Relaxed surfaces of VTi5N8 (F-43m)

Miller indices refer to the conventional cell with roughly a = 8.4 Å. A slab's termination, or an adsorbate's site, needn't be the most stable one. Unless it was free, the lattice is the bulk crystal's, which may come from another functional.

A (100) slab (48 N, 30 Ti and 6 V atoms), relaxed in r2SCAN with the first 30 atoms held:
84
Lattice="5.9502 0 0 0 11.9003 0 0 0 27.3222" pbc="T T F"
V 2.975 2.975 11.557
V 2.975 8.925 11.557
N 0 1.397 12.545
N 0 4.553 12.545
N 0 7.348 12.545
N 0 10.503 12.545
Ti 1.47 0 12.597
Ti 4.48 0 12.597
N 2.975 1.466 12.625
N 2.975 4.484 12.625
Ti 1.47 5.95 12.597
Ti 4.48 5.95 12.597
N 2.975 7.416 12.625
N 2.975 10.435 12.625
Ti 0 2.975 13.661
Ti 0 8.925 13.661
N 1.509 0 14.698
N 4.441 0 14.698
Ti 2.975 1.505 14.725
Ti 2.975 4.445 14.725
N 1.509 5.95 14.698
N 4.441 5.95 14.698
Ti 2.975 7.455 14.725
Ti 2.975 10.395 14.725
N 1.578 2.975 14.777
N 4.372 2.975 14.777
N 1.578 8.925 14.777
N 4.372 8.925 14.777
V 0 0 15.765
V 0 5.95 15.765
N 2.916 1.378 8.343
N 2.969 4.265 8.316
N 2.968 7.635 8.316
N 2.917 10.522 8.343
N 0.016 1.376 8.502
Ti 4.4 2.986 8.548
N 5.939 4.097 8.507
N 5.938 7.803 8.507
Ti 4.399 8.915 8.548
N 0.017 10.524 8.501
Ti 1.541 2.951 8.564
Ti 1.54 8.95 8.564
V 1.551 0 8.734
Ti 4.413 0 8.656
Ti 2.973 5.95 9.281
Ti 5.946 4.529 10.399
Ti 5.947 7.371 10.397
N 1.423 0 10.501
N 4.604 0 10.536
N 1.469 2.964 10.502
N 4.479 2.964 10.495
N 4.535 5.949 10.502
N 1.413 5.95 10.5
N 1.469 8.935 10.501
N 4.48 8.936 10.494
Ti 5.932 1.526 10.617
Ti 5.931 10.373 10.617
N 2.962 1.526 16.776
Ti 1.5 2.895 16.788
Ti 4.413 2.909 16.796
N 2.953 4.299 16.818
N 5.929 4.437 16.773
N 0.046 7.467 16.786
N 3.025 7.553 16.84
Ti 1.516 9.004 16.829
Ti 4.462 9.017 16.773
N 3.004 10.366 16.784
N 5.93 1.501 16.885
N 0.024 10.406 16.885
Ti 2.988 0.002 18.028
V 3.132 7.438 18.616
Ti 2.934 4.503 18.687
Ti 5.939 4.536 18.701
Ti 0.091 7.347 18.721
Ti 5.91 1.482 18.812
N 1.359 3.137 18.801
N 4.534 3.137 18.816
N 4.452 8.691 18.825
N 1.396 8.775 18.804
Ti 0.066 10.543 18.836
N 4.354 5.991 18.941
N 1.346 0.023 19.034
N 1.466 5.945 19.007
N 4.619 11.89 19.041

A (100) slab (48 N, 30 Ti and 6 V atoms), relaxed in r2SCAN with the first 28 atoms held:
84
Lattice="5.9502 0 0 0 11.9003 0 0 0 26.2858" pbc="T T F"
Ti 2.975 0 11.557
Ti 2.975 5.95 11.557
Ti 0 1.47 12.622
N 1.466 2.975 12.594
N 4.484 2.975 12.594
Ti 0 4.48 12.622
Ti 0 7.42 12.622
N 1.466 8.925 12.594
N 4.484 8.925 12.594
Ti 0 10.43 12.622
N 1.397 0 12.673
N 4.553 0 12.673
N 1.397 5.95 12.673
N 4.553 5.95 12.673
V 2.975 2.975 13.661
V 2.975 8.925 13.661
N 0 1.397 14.649
N 0 4.553 14.649
N 0 7.348 14.649
N 0 10.503 14.649
Ti 1.47 0 14.701
Ti 4.48 0 14.701
N 2.975 1.466 14.728
N 2.975 4.484 14.728
Ti 1.47 5.95 14.701
Ti 4.48 5.95 14.701
N 2.975 7.416 14.728
N 2.975 10.435 14.728
N 1.622 0 8.14
N 4.662 0 8.226
N 1.713 2.867 8.426
N 4.481 2.881 8.446
N 1.635 5.95 8.358
N 4.495 5.95 8.397
N 1.713 9.034 8.426
N 4.481 9.02 8.446
Ti 3.119 1.449 8.456
Ti 0.188 1.497 8.461
Ti 3.018 4.459 8.504
Ti 3.018 7.441 8.504
Ti 0.188 10.403 8.461
Ti 3.119 10.452 8.456
V 0.076 5.95 9.311
V 4.95 0 10.263
N 3.224 1.455 10.367
N 0.116 1.557 10.446
N 3.043 4.374 10.405
N 3.043 7.527 10.405
N 0.116 10.344 10.446
N 3.224 10.446 10.367
Ti 1.496 3.011 10.5
Ti 4.528 3.051 10.457
N 0.099 4.427 10.486
N 0.099 7.473 10.486
Ti 4.528 8.849 10.457
Ti 1.496 8.889 10.5
Ti 0.005 2.975 15.803
Ti 0.005 8.925 15.803
N 1.511 0 16.742
N 4.452 0 16.72
N 1.51 5.95 16.743
N 4.45 5.95 16.739
N 1.587 2.976 16.854
N 4.374 2.975 16.852
N 1.587 8.925 16.854
N 4.374 8.926 16.852
Ti 2.977 1.452 16.96
Ti 2.98 4.501 16.966
Ti 2.98 7.4 16.966
Ti 2.977 10.448 16.96
V 0.007 0 17.931
V 0.006 5.95 17.936
N 2.983 1.68 18.79
Ti 1.493 2.976 18.792
Ti 4.469 2.972 18.789
N 2.982 4.265 18.795
N 2.982 7.636 18.795
Ti 1.493 8.925 18.792
Ti 4.469 8.929 18.789
N 2.983 10.22 18.79
N 0.007 1.508 18.865
N 0.007 4.438 18.867
N 0.007 7.462 18.867
N 0.007 10.392 18.865
